Relaxed point defects in InAl11O17 (P63/mmc)

Each is one defect in a periodic cell, named by the atoms that it adds and removes. Nearby atoms may have rearranged, and its site needn't be the most stable one. Unless it was free, the lattice is the bulk crystal's, which may come from another functional.

In in place of one O atom (Al66In7O101, charge -2, atomic moments summing to 0.4 μB), relaxed in r2SCAN:
174
Lattice="8.3958 4.8473 0 0 9.6946 0 0 0 22.8552" pbc="T T T"
Al 0.014 0.024 0.004
Al 5.613 9.726 0.001
Al 2.811 1.645 0.569
Al 0.014 6.487 0.559
Al 5.614 6.493 0.568
O 1.332 0.789 1.144
O 2.813 3.355 1.139
O 1.495 5.638 1.14
O 4.135 5.638 1.146
O 7.092 5.634 1.143
O 0.014 8.195 1.144
O 5.611 8.202 1.14
O 4.291 10.485 1.147
O 6.93 10.483 1.14
O 0.015 3.259 1.246
O 5.613 3.259 1.261
O 2.812 8.107 1.265
Al 0.015 1.65 2.404
Al 1.411 4.065 2.392
Al 4.218 4.067 2.402
Al 7.008 4.063 2.402
Al 2.813 6.498 2.41
Al 1.418 8.91 2.407
Al 4.208 8.914 2.402
Al 7.016 8.911 2.397
Al 5.611 11.345 2.41
O 0.014 0.028 3.2
O 2.812 4.875 3.198
O 5.614 9.722 3.2
O 1.402 2.463 3.284
O 4.225 2.463 3.291
O 0.016 4.858 3.281
O 5.614 4.86 3.289
O 1.428 7.307 3.295
O 4.202 7.31 3.291
O 7.025 7.309 3.285
O 2.813 9.708 3.29
O 6.998 12.155 3.292
Al 2.813 1.648 4.004
Al 0.015 6.488 4.004
Al 5.615 6.494 4.004
In 0.061 3.356 5.713
In 5.655 3.358 5.713
O 5.602 6.443 5.714
In 2.856 8.198 5.713
O 2.791 11.295 5.714
O 8.393 11.275 5.714
Al 2.814 1.647 7.423
Al 0.017 6.487 7.423
Al 5.617 6.493 7.423
O 1.404 2.462 8.144
O 4.227 2.462 8.136
O 0.018 4.857 8.146
O 5.616 4.859 8.138
O 1.429 7.306 8.132
O 4.203 7.309 8.137
O 7.027 7.308 8.142
O 2.815 9.707 8.137
O 7 12.153 8.136
O 0.016 0.027 8.227
O 2.814 4.874 8.229
O 5.616 9.721 8.227
Al 0.017 1.649 9.023
Al 1.413 4.064 9.035
Al 4.22 4.066 9.025
Al 7.01 4.062 9.025
Al 2.816 6.497 9.018
Al 1.42 8.909 9.02
Al 4.21 8.913 9.024
Al 7.018 8.91 9.03
Al 5.613 11.344 9.017
O 0.017 3.258 10.181
O 5.615 3.258 10.166
O 2.814 8.106 10.163
O 1.334 0.788 10.283
O 2.815 3.354 10.288
O 1.497 5.637 10.287
O 4.137 5.636 10.281
O 7.094 5.633 10.285
O 0.016 8.194 10.283
O 5.613 8.201 10.287
O 4.293 10.484 10.28
O 6.932 10.481 10.287
Al 2.813 1.644 10.857
Al 0.016 6.486 10.868
Al 5.616 6.491 10.858
Al 0.016 0.023 11.423
Al 2.815 4.878 11.432
Al 5.615 9.725 11.426
Al 0.02 3.262 12.029
Al 5.613 3.26 12.007
Al 2.812 8.104 12.002
O 0.01 1.542 12.521
O 1.503 4.121 12.528
O 4.133 4.122 12.516
O 7.102 4.112 12.515
O 2.831 6.394 12.512
O 1.329 8.963 12.511
O 4.293 8.97 12.512
O 6.924 8.959 12.529
O 5.596 11.24 12.512
O 2.8 1.644 12.657
O 0.007 6.473 12.666
O 5.629 6.502 12.66
Al 1.421 0.865 13.823
Al 4.22 5.683 13.82
Al 7.008 5.709 13.833
Al 0.007 8.081 13.831
Al 5.636 8.085 13.832
Al 4.195 10.539 13.798
Al 2.787 3.253 13.87
Al 1.392 5.667 13.879
Al 7.045 10.528 13.865
O 0.023 0.027 14.577
O 2.824 4.881 14.599
O 5.619 4.87 14.643
O 1.411 7.296 14.642
O 5.603 9.722 14.566
O 4.203 2.445 14.661
O 1.373 2.468 14.67
O 0.017 4.848 14.705
O 4.209 7.303 14.65
O 7.032 7.308 14.71
O 2.808 9.708 14.658
O 6.995 12.151 14.658
Al 2.79 8.07 15.44
Al 5.607 3.261 15.451
Al 0.026 3.296 15.683
In 0.123 0.622 17.141
O 5.501 3.262 17.141
In 5.542 6.496 17.141
O 2.639 8.081 17.141
In 5.9 9.577 17.141
In 3.114 10.899 17.141
Al 0.024 3.297 18.598
Al 5.605 3.262 18.83
Al 2.788 8.071 18.842
O 4.201 2.446 19.621
O 1.371 2.47 19.611
O 0.015 4.85 19.577
O 5.617 4.871 19.638
O 1.409 7.297 19.64
O 4.207 7.304 19.631
O 7.03 7.309 19.572
O 2.806 9.709 19.624
O 6.993 12.152 19.624
O 0.021 0.028 19.705
O 2.822 4.882 19.682
O 5.601 9.723 19.716
Al 2.785 3.254 20.411
Al 1.39 5.668 20.403
Al 7.006 5.71 20.449
Al 7.043 10.53 20.417
Al 1.419 0.867 20.459
Al 4.218 5.684 20.461
Al 0.005 8.083 20.451
Al 5.634 8.086 20.45
Al 4.193 10.54 20.484
O 2.798 1.645 21.624
O 0.005 6.474 21.615
O 5.627 6.503 21.622
O 0.008 1.543 21.76
O 1.501 4.122 21.754
O 4.131 4.123 21.766
O 7.1 4.114 21.767
O 2.829 6.395 21.77
O 1.327 8.964 21.771
O 4.291 8.971 21.77
O 6.922 8.96 21.753
O 5.594 11.241 21.769
Al 0.018 3.263 22.253
Al 5.611 3.261 22.275
Al 2.81 8.105 22.28
Al 2.813 4.879 22.85

O in place of one Al atom (Al65In6O103, charge +3, atomic moments summing to 1.7 μB), loosely relaxed in r2SCAN:
174
Lattice="8.3957 4.8473 0 0 9.6945 0 0 0 22.8551" pbc="T T T"
Al 5.595 6.449 0.512
Al 2.789 11.283 0.537
Al 8.379 11.297 0.539
O 2.795 3.3 1.105
O 1.469 5.597 1.105
O 4.117 5.593 1.091
O 7.064 5.595 1.099
O 5.589 8.149 1.097
O 1.301 10.441 1.099
O 4.269 10.434 1.105
O 6.903 10.431 1.097
O 8.385 13.004 1.108
O 2.787 8.065 1.245
O 8.387 8.063 1.243
O 5.59 12.905 1.247
Al 1.379 4.018 2.413
Al 4.195 4.022 2.38
Al 8.388 6.446 2.366
Al 2.791 6.451 2.374
Al 1.389 8.872 2.378
Al 4.176 8.865 2.411
Al 6.988 8.872 2.371
Al 5.59 11.29 2.372
Al 6.977 13.71 2.414
O 2.792 4.832 3.17
O 5.588 9.674 3.175
O 8.384 14.529 3.176
O 1.361 2.408 3.294
O 5.576 4.809 3.299
O 1.409 7.265 3.29
O 4.164 7.254 3.291
O 7.011 7.267 3.29
O 2.774 9.658 3.295
O 8.373 9.654 3.298
O 4.209 12.109 3.29
O 6.962 12.097 3.291
Al 5.578 6.444 3.99
Al 2.777 11.291 3.993
Al 8.376 11.288 3.995
In 2.416 7.789 5.636
In 8.004 7.776 5.607
In 5.21 12.615 5.639
O 2.997 1.752 5.716
O 0.202 6.585 5.716
O 5.823 6.606 5.713
Al 2.79 1.631 7.445
Al 5.608 6.483 7.442
Al 8.393 11.318 7.443
O 1.388 2.439 8.176
O 4.216 2.45 8.155
O 5.598 4.856 8.153
O 1.416 7.295 8.157
O 4.195 7.288 8.157
O 7.017 7.299 8.177
O 2.793 9.701 8.159
O 8.388 9.7 8.174
O 6.988 12.134 8.163
O 0.007 0.027 8.265
O 2.799 4.864 8.269
O 5.605 9.715 8.266
Al 1.386 4.05 9.028
Al 4.213 4.057 9.032
Al 6.995 4.055 9.017
Al 2.807 6.49 9.035
Al 1.407 8.904 9.041
Al 4.194 8.903 9.017
Al 5.602 11.333 9.049
Al 0.005 1.641 9.068
Al 7.004 8.904 9.063
O 0.003 3.251 10.239
O 5.597 3.256 10.198
O 2.804 8.092 10.194
O 2.803 3.34 10.349
O 1.48 5.626 10.346
O 4.122 5.623 10.337
O 7.093 5.631 10.349
O 0.01 8.199 10.334
O 4.286 10.478 10.339
O 1.32 0.775 10.357
O 5.607 8.201 10.35
O 6.909 10.477 10.354
Al 2.802 1.625 10.884
Al 5.606 6.486 10.869
Al 8.389 11.339 10.869
Al 2.805 4.862 11.417
Al 0.016 0.017 11.466
Al 5.602 9.728 11.466
Al 5.59 3.244 12.007
Al 2.789 8.098 12
Al 8.369 8.083 12.072
O 1.472 4.098 12.634
O 4.088 4.105 12.613
O 7.071 4.099 12.587
O 2.786 6.367 12.59
O 1.322 8.938 12.622
O 4.264 8.956 12.59
O 5.577 11.247 12.622
O 2.799 1.619 12.72
O 8.392 6.384 12.662
O 5.581 6.472 12.696
O 6.908 8.952 12.659
O 8.38 11.349 12.698
Al 1.37 5.694 13.711
Al 2.786 3.234 13.766
Al 6.977 5.613 13.816
Al 5.537 8.115 13.816
Al 4.2 5.679 13.854
Al 4.189 10.514 13.867
Al 8.385 12.944 13.869
Al 1.417 0.821 13.976
Al 6.999 10.541 13.974
O 2.759 4.875 14.743
O 5.575 4.875 14.728
O 8.379 4.858 14.68
O 1.408 7.273 14.741
O 4.198 7.271 14.719
O 5.58 9.705 14.679
O 4.182 2.455 14.767
O 2.838 9.704 14.833
O 7.004 12.177 14.806
O 1.718 2.336 14.929
O 0.079 5.184 14.88
O 6.758 7.152 14.862
O 7.983 7.857 14.974
Al 5.599 3.281 15.447
Al 2.826 8.073 15.444
In 1.223 5.764 16.531
In 2.843 2.804 16.642
O 4.97 3.237 17.123
O 2.524 7.481 17.107
O 1.205 3.864 17.4
In 5.659 6.491 17.382
Al 2.739 7.971 18.839
Al 5.501 3.205 18.851
Al 0.191 3.322 18.858
O 7.056 7.288 19.404
O 5.595 4.872 19.484
O 4.235 7.229 19.48
O 2.786 9.63 19.46
O 4.122 12.066 19.534
O 6.951 12.112 19.478
O 1.449 2.347 19.558
O 1.341 7.215 19.559
O 5.584 9.676 19.607
O 8.376 9.742 19.562
O 8.387 14.513 19.61
O 2.787 4.823 19.656
Al 4.197 5.638 20.438
Al 7.018 5.661 20.397
Al 5.626 8.069 20.393
Al 1.414 10.433 20.398
Al 4.158 10.446 20.386
Al 6.964 10.518 20.397
Al 8.344 12.893 20.391
Al 2.792 3.19 20.47
Al 1.376 5.647 20.468
O 5.613 6.457 21.517
O 2.792 11.255 21.57
O 8.359 11.305 21.576
O 1.471 4.062 21.713
O 4.12 4.066 21.703
O 2.802 6.354 21.707
O 8.366 6.353 21.686
O 1.309 8.92 21.695
O 4.263 8.905 21.682
O 6.898 8.894 21.685
O 5.587 11.193 21.691
O 7.059 13.761 21.688
Al 2.784 8.068 22.277
Al 8.379 8.055 22.276
Al 5.596 12.895 22.279
Al 2.791 4.826 22.844
Al 5.579 9.668 22.817
Al 8.378 14.519 22.82

O in place of one Al atom (Al65In6O103, charge -5), relaxed in r2SCAN:
174
Lattice="8.3957 4.8473 0 0 9.6945 0 0 0 22.8551" pbc="T T T"
Al 2.807 4.862 0.005
Al 5.591 9.722 0.007
O 6.443 4.787 0.45
Al 2.766 1.614 0.59
Al 5.669 6.345 0.625
Al 8.376 11.302 0.555
O 2.747 3.338 1.137
O 1.469 5.603 1.1
O 4.037 5.632 1.145
O 5.534 8.216 1.064
O 4.211 10.394 1.113
O 6.905 10.434 1.132
O 2.776 8.071 1.218
O 8.379 12.876 1.234
O 1.351 0.866 1.268
O 0.002 3.29 1.296
O 5.366 12.675 1.316
Al 6.948 4.132 2.119
O 6.692 6.341 2.067
Al 1.316 8.911 2.225
Al 4.185 8.875 2.311
Al 4.155 3.964 2.405
Al 1.387 4.078 2.374
Al 2.825 6.466 2.368
Al 5.574 11.3 2.444
Al 0.038 1.646 2.455
Al 7.001 8.888 2.455
O 8.346 4.828 3.148
O 2.783 4.853 3.194
O 5.558 9.686 3.184
O 5.531 4.679 3.348
O 0.033 4.937 3.268
O 1.485 7.318 3.312
O 4.235 7.278 3.26
O 2.781 9.609 3.302
O 6.924 12.149 3.333
O 1.389 2.495 3.372
O 4.159 12.075 3.381
Al 5.799 6.453 3.818
O 7.202 7.636 3.814
Al 0.007 6.571 3.969
Al 2.755 11.238 4.025
In 5.66 3.361 5.272
In 2.916 8.03 5.251
In 0.191 3.452 5.407
O 5.61 6.316 5.606
O 0.024 6.523 5.691
O 2.744 11.173 5.729
Al 5.62 6.423 7.315
Al 0.021 6.465 7.392
Al 2.809 11.277 7.417
O 4.239 7.24 8.147
O 7.008 7.249 8.132
O 1.428 2.398 8.202
O 2.817 4.828 8.237
O 5.617 4.842 8.172
O 0.015 4.859 8.19
O 1.419 7.253 8.177
O 0.022 9.675 8.238
O 2.821 9.674 8.194
O 5.616 9.679 8.232
O 4.205 12.093 8.179
O 7.023 12.1 8.184
Al 0.007 1.611 8.989
Al 1.405 4.022 9.002
Al 4.229 4.017 8.992
Al 2.83 6.458 8.986
Al 4.215 8.849 8.989
Al 1.43 8.861 9.009
Al 7.023 8.857 8.984
Al 5.616 11.305 8.999
Al 7.002 13.715 8.995
O 0.006 3.213 10.174
O 2.829 8.05 10.179
O 5.616 12.915 10.18
O 2.818 3.315 10.311
O 1.502 5.585 10.309
O 4.132 5.59 10.303
O 7.104 5.594 10.301
O 0.023 8.161 10.309
O 5.619 8.159 10.294
O 1.337 10.43 10.313
O 4.307 10.438 10.309
O 6.926 10.439 10.31
Al 0.018 6.444 10.833
Al 5.616 6.446 10.828
Al 2.82 11.293 10.832
Al 2.818 4.832 11.415
Al 0.022 9.679 11.417
Al 5.618 9.679 11.413
Al 0.018 3.216 11.991
Al 2.821 8.061 11.993
Al 5.617 12.912 11.995
O 0.022 1.503 12.533
O 1.503 4.073 12.533
O 4.134 4.076 12.535
O 2.818 6.348 12.534
O 1.337 8.92 12.535
O 4.306 8.92 12.53
O 6.93 8.92 12.531
O 5.618 11.199 12.537
O 7.102 13.77 12.534
O 0.018 6.449 12.659
O 5.619 6.449 12.653
O 2.822 11.299 12.656
Al 2.822 3.206 13.835
Al 1.41 5.646 13.834
Al 4.229 5.648 13.833
Al 7.008 5.648 13.833
Al 0.022 8.053 13.836
Al 5.619 8.054 13.833
Al 1.432 10.495 13.831
Al 4.212 10.499 13.833
Al 7.027 10.496 13.835
O 2.82 4.833 14.601
O 0.023 9.682 14.601
O 5.619 9.681 14.601
O 1.419 2.411 14.666
O 0.02 4.824 14.664
O 5.619 4.832 14.665
O 1.428 7.262 14.663
O 4.212 7.263 14.662
O 7.025 7.261 14.663
O 2.822 9.682 14.66
O 4.227 12.11 14.67
O 7.013 12.109 14.672
Al 0.025 3.215 15.441
Al 2.82 8.075 15.434
Al 5.618 12.92 15.451
O 0.047 3.201 17.148
O 2.807 8.13 17.136
O 5.623 3.248 17.154
In 0.012 6.423 17.51
In 5.625 6.46 17.541
In 2.813 1.624 17.564
Al 0.033 3.191 18.869
Al 2.795 8.132 18.853
Al 5.681 12.957 18.887
O 7.118 11.986 19.349
O 5.564 4.976 19.413
O 1.499 2.421 19.535
O 1.382 7.229 19.479
O 4.209 7.294 19.537
O 6.955 7.26 19.496
O 2.846 9.794 19.511
O 0.063 0.052 19.571
O 0.027 4.84 19.556
O 4.233 12.136 19.572
O 2.81 4.856 19.665
O 5.617 9.7 19.667
Al 2.841 3.248 20.503
Al 7.052 5.622 20.539
Al 1.411 5.659 20.475
Al 4.217 5.679 20.471
Al 0.044 8.133 20.46
Al 5.615 8.082 20.483
Al 4.236 10.531 20.506
Al 7.011 10.521 20.477
Al 1.374 0.802 20.586
O 6.924 13.581 21.191
O 1.426 8.88 21.548
O 2.822 1.641 21.615
O 0.019 6.44 21.569
O 5.578 6.51 21.552
O 8.386 6.484 21.595
O 1.486 4.094 21.735
O 4.111 4.114 21.722
O 2.797 6.377 21.705
O 6.93 8.95 21.723
O 4.285 8.96 21.692
O 5.628 11.243 21.733
Al 2.795 8.098 22.265
Al 8.393 8.063 22.317
Al 5.722 3.43 22.399

O in place of one Al atom (Al65In6O103, charge +2, atomic moments summing to 0.9 μB), loosely relaxed in r2SCAN:
174
Lattice="8.3957 4.8473 0 0 9.6945 0 0 0 22.8551" pbc="T T T"
Al 5.597 6.447 0.513
Al 2.79 11.281 0.531
Al 8.38 11.294 0.534
O 2.797 3.303 1.068
O 1.475 5.594 1.069
O 4.118 5.591 1.064
O 7.069 5.589 1.063
O 5.589 8.152 1.06
O 1.302 10.437 1.07
O 4.274 10.431 1.069
O 6.904 10.429 1.07
O 8.387 13.005 1.072
O 2.788 8.063 1.215
O 8.388 8.06 1.214
O 5.592 12.903 1.217
Al 1.384 4.016 2.379
Al 4.2 4.015 2.373
Al 2.789 6.454 2.371
Al 8.387 6.45 2.367
Al 1.393 8.866 2.371
Al 4.181 8.865 2.374
Al 6.994 8.865 2.367
Al 5.589 11.293 2.369
Al 6.982 13.71 2.378
O 2.793 4.83 3.14
O 5.588 9.672 3.145
O 8.384 14.525 3.147
O 1.379 2.41 3.247
O 4.177 7.259 3.248
O 6.999 7.259 3.246
O 8.387 9.665 3.25
O 6.977 12.102 3.25
O 5.589 4.817 3.253
O 1.401 7.26 3.253
O 2.787 9.666 3.251
O 4.202 12.104 3.253
Al 5.589 6.448 3.992
Al 2.787 11.295 3.996
Al 8.386 11.291 3.996
In 8.351 8.026 5.648
In 2.771 8.058 5.637
In 5.578 12.876 5.64
O 2.787 1.618 5.717
O 5.61 6.481 5.713
O 8.383 11.31 5.717
Al 2.782 1.624 7.438
Al 5.596 6.475 7.433
Al 8.382 11.311 7.436
O 1.383 2.434 8.209
O 4.192 2.436 8.189
O 5.594 4.854 8.191
O 1.392 7.281 8.189
O 4.19 7.285 8.193
O 6.993 7.284 8.209
O 2.788 9.699 8.198
O 8.382 9.696 8.207
O 6.984 12.129 8.2
O 2.784 4.853 8.291
O 8.389 4.864 8.291
O 5.591 9.705 8.292
Al 4.201 4.046 9.035
Al 6.985 4.047 9.047
Al 2.79 6.485 9.035
Al 1.395 8.89 9.047
Al 4.183 8.896 9.047
Al 1.375 4.042 9.055
Al 8.385 6.482 9.071
Al 6.992 8.891 9.068
Al 5.584 11.329 9.051
O 5.584 3.248 10.224
O 2.791 8.084 10.221
O 8.385 8.09 10.26
O 1.309 0.77 10.383
O 2.79 3.335 10.381
O 1.47 5.616 10.375
O 4.11 5.617 10.358
O 7.086 5.624 10.382
O 5.596 8.197 10.382
O 4.278 10.47 10.371
O 6.9 10.469 10.379
O 8.395 13.042 10.367
Al 2.792 1.618 10.889
Al 5.593 6.478 10.871
Al 8.38 11.33 10.875
Al 2.8 4.862 11.427
Al 0.013 0.014 11.478
Al 5.598 9.726 11.478
Al 5.582 3.24 12.022
Al 2.78 8.093 12.018
Al 8.362 8.079 12.076
O 4.078 4.101 12.634
O 7.066 4.095 12.613
O 2.775 6.36 12.619
O 1.314 8.936 12.648
O 4.26 8.95 12.614
O 5.577 11.242 12.648
O 2.789 1.615 12.737
O 1.462 4.093 12.658
O 8.384 6.387 12.687
O 5.572 6.466 12.708
O 6.905 8.945 12.684
O 8.373 11.339 12.716
Al 1.361 5.683 13.734
Al 2.776 3.227 13.774
Al 6.973 5.61 13.822
Al 5.53 8.112 13.82
Al 4.196 5.672 13.867
Al 4.184 10.512 13.881
Al 8.381 12.939 13.883
Al 1.41 0.82 13.992
Al 6.995 10.534 13.99
O 5.574 4.875 14.741
O 8.371 4.854 14.7
O 4.197 7.264 14.731
O 5.574 9.7 14.699
O 4.188 2.459 14.768
O 2.76 4.864 14.768
O 1.409 7.274 14.754
O 2.833 9.702 14.84
O 7.005 12.17 14.827
O 1.707 2.336 14.942
O 0.068 5.176 14.91
O 6.743 7.144 14.882
O 7.936 7.827 15.075
Al 2.83 8.075 15.449
Al 5.602 3.283 15.453
In 2.844 2.815 16.64
In 1.206 5.786 16.563
O 4.956 3.25 17.121
O 2.521 7.487 17.11
O 1.205 3.881 17.401
In 5.667 6.498 17.399
Al 5.505 3.209 18.84
Al 0.188 3.32 18.846
Al 2.746 7.978 18.834
O 7.056 7.286 19.39
O 2.791 9.634 19.448
O 1.448 2.348 19.542
O 5.598 4.877 19.468
O 1.346 7.214 19.542
O 4.242 7.228 19.463
O 8.376 9.746 19.538
O 4.129 12.07 19.529
O 6.955 12.112 19.458
O 2.793 4.825 19.637
O 5.587 9.674 19.588
O 8.389 14.513 19.592
Al 4.201 5.637 20.43
Al 7.022 5.658 20.392
Al 5.63 8.071 20.392
Al 1.417 10.434 20.386
Al 4.163 10.447 20.375
Al 6.966 10.519 20.386
Al 8.347 12.893 20.38
Al 2.795 3.19 20.462
Al 1.379 5.646 20.457
O 5.617 6.457 21.504
O 2.793 11.255 21.554
O 8.362 11.304 21.558
O 1.472 4.061 21.685
O 4.123 4.067 21.675
O 2.806 6.355 21.678
O 8.37 6.353 21.66
O 1.313 8.919 21.667
O 4.27 8.903 21.653
O 6.904 8.897 21.657
O 5.593 11.194 21.664
O 7.063 13.761 21.658
Al 2.788 8.068 22.262
Al 8.381 8.054 22.265
Al 5.599 12.895 22.264
Al 2.797 4.828 22.832
Al 5.587 9.673 22.805
Al 8.386 14.521 22.808

O in place of one In atom (Al66In5O103, charge -2, atomic moments summing to 0.8 μB), loosely relaxed in r2SCAN:
174
Lattice="8.3957 4.8473 0 0 9.6945 0 0 0 22.8551" pbc="T T T"
Al 2.796 4.825 0.025
Al 8.394 4.849 0.016
Al 5.602 9.675 0.02
Al 0.004 6.458 0.626
Al 5.596 6.45 0.588
Al 2.799 11.296 0.583
O 1.313 0.76 1.108
O 2.816 3.305 1.118
O 1.487 5.59 1.121
O 4.12 5.582 1.101
O 7.081 5.603 1.11
O 5.584 8.159 1.109
O 4.281 10.439 1.099
O 6.912 10.443 1.119
O 8.394 13.028 1.102
O 2.792 8.067 1.238
O 5.604 12.912 1.242
O 0.005 3.226 1.287
Al 4.215 4.025 2.407
Al 2.756 6.46 2.43
Al 1.394 8.858 2.427
Al 4.185 8.865 2.404
Al 5.643 11.307 2.409
Al 7.001 13.709 2.438
Al 0.001 1.624 2.456
Al 1.376 4.032 2.506
Al 7.016 8.875 2.503
O 2.817 4.832 3.186
O 1.36 7.26 3.245
O 4.178 7.251 3.249
O 0.002 9.691 3.193
O 2.794 9.687 3.243
O 5.579 9.687 3.18
O 1.412 2.404 3.303
O 5.603 4.825 3.263
O 6.984 7.248 3.286
O 8.391 9.686 3.325
O 4.239 12.104 3.277
O 7.019 12.112 3.265
Al 5.58 6.44 4.022
Al 2.819 11.286 4.013
Al 8.38 11.245 4.273
O 1.109 6.395 5.712
O 5.418 6.432 5.712
In 2.773 7.791 5.714
O 7.179 11.177 5.712
O 3.115 11.343 5.712
In 5.461 12.38 5.711
Al 8.381 11.247 7.151
Al 5.582 6.441 7.402
Al 2.821 11.287 7.411
O 1.414 2.405 8.121
O 6.986 7.25 8.137
O 8.393 9.687 8.099
O 4.24 12.106 8.147
O 2.819 4.834 8.238
O 5.605 4.826 8.161
O 1.363 7.262 8.178
O 4.179 7.253 8.175
O 0.004 9.693 8.231
O 2.796 9.688 8.181
O 5.581 9.689 8.243
O 7.022 12.114 8.159
Al 1.378 4.034 8.917
Al 7.018 8.876 8.921
Al 0.003 1.626 8.968
Al 4.217 4.027 9.017
Al 2.758 6.462 8.995
Al 1.396 8.859 8.997
Al 4.187 8.867 9.02
Al 5.645 11.309 9.014
Al 7.003 13.711 8.986
O 0.007 3.227 10.137
O 2.795 8.069 10.187
O 5.606 12.914 10.183
O 1.315 0.761 10.316
O 2.819 3.307 10.306
O 1.489 5.592 10.303
O 4.122 5.584 10.323
O 7.083 5.605 10.314
O 0.001 8.183 10.322
O 5.587 8.161 10.315
O 4.283 10.441 10.325
O 6.915 10.444 10.305
Al 0.006 6.46 10.798
Al 5.599 6.452 10.835
Al 2.801 11.297 10.841
Al 0.001 0.003 11.407
Al 2.799 4.827 11.399
Al 5.605 9.677 11.404
Al 0.004 3.223 11.944
Al 2.8 8.068 11.981
Al 5.603 12.916 11.979
O 1.482 4.07 12.544
O 6.922 8.919 12.545
O 0.002 1.521 12.554
O 4.119 4.072 12.559
O 2.8 6.355 12.553
O 1.322 8.931 12.559
O 4.282 8.922 12.561
O 5.603 11.204 12.554
O 7.08 13.778 12.559
O 0.004 6.456 12.657
O 5.599 6.452 12.679
O 2.802 11.299 12.681
Al 2.802 3.214 13.818
Al 1.396 5.649 13.805
Al 4.204 5.646 13.817
Al 6.994 5.65 13.82
Al 0.003 8.066 13.81
Al 5.601 8.062 13.818
Al 1.408 10.496 13.821
Al 4.199 10.493 13.82
Al 7.007 10.497 13.806
O 2.797 4.836 14.612
O 0.003 9.686 14.617
O 5.607 9.684 14.613
O 1.418 2.406 14.715
O 0.004 4.856 14.7
O 5.598 4.855 14.715
O 1.386 7.252 14.704
O 4.214 7.251 14.711
O 6.983 7.253 14.715
O 2.803 9.701 14.716
O 4.187 12.098 14.713
O 7.016 12.1 14.704
Al 0.003 3.227 15.422
Al 2.799 8.066 15.424
Al 5.603 12.914 15.424
O 0.006 3.238 17.139
In 5.591 6.452 17.138
O 2.798 8.056 17.139
In 2.792 11.305 17.139
In 8.392 11.297 17.137
O 5.609 12.909 17.139
Al 0.001 3.226 18.856
Al 2.797 8.064 18.855
Al 5.602 12.913 18.855
O 1.416 2.404 19.564
O 0.002 4.855 19.579
O 5.596 4.853 19.565
O 4.213 7.249 19.568
O 1.385 7.251 19.576
O 6.982 7.252 19.564
O 2.801 9.7 19.563
O 4.186 12.096 19.566
O 7.014 12.098 19.576
O 2.795 4.835 19.667
O 0.001 9.685 19.663
O 5.604 9.682 19.666
Al 2.799 3.213 20.461
Al 1.394 5.648 20.474
Al 4.202 5.644 20.462
Al 6.991 5.648 20.459
Al 0.001 8.064 20.469
Al 5.599 8.06 20.461
Al 1.406 10.495 20.458
Al 4.196 10.491 20.459
Al 7.005 10.495 20.473
O 0.002 6.454 21.622
O 5.597 6.451 21.6
O 2.8 11.297 21.598
O 0 1.519 21.726
O 1.48 4.068 21.736
O 4.117 4.07 21.72
O 2.798 6.353 21.726
O 1.319 8.929 21.72
O 4.28 8.92 21.718
O 6.92 8.918 21.734
O 5.601 11.202 21.725
O 7.077 13.776 21.72
Al 0.002 3.221 22.335
Al 2.797 8.066 22.299
Al 5.601 12.914 22.3
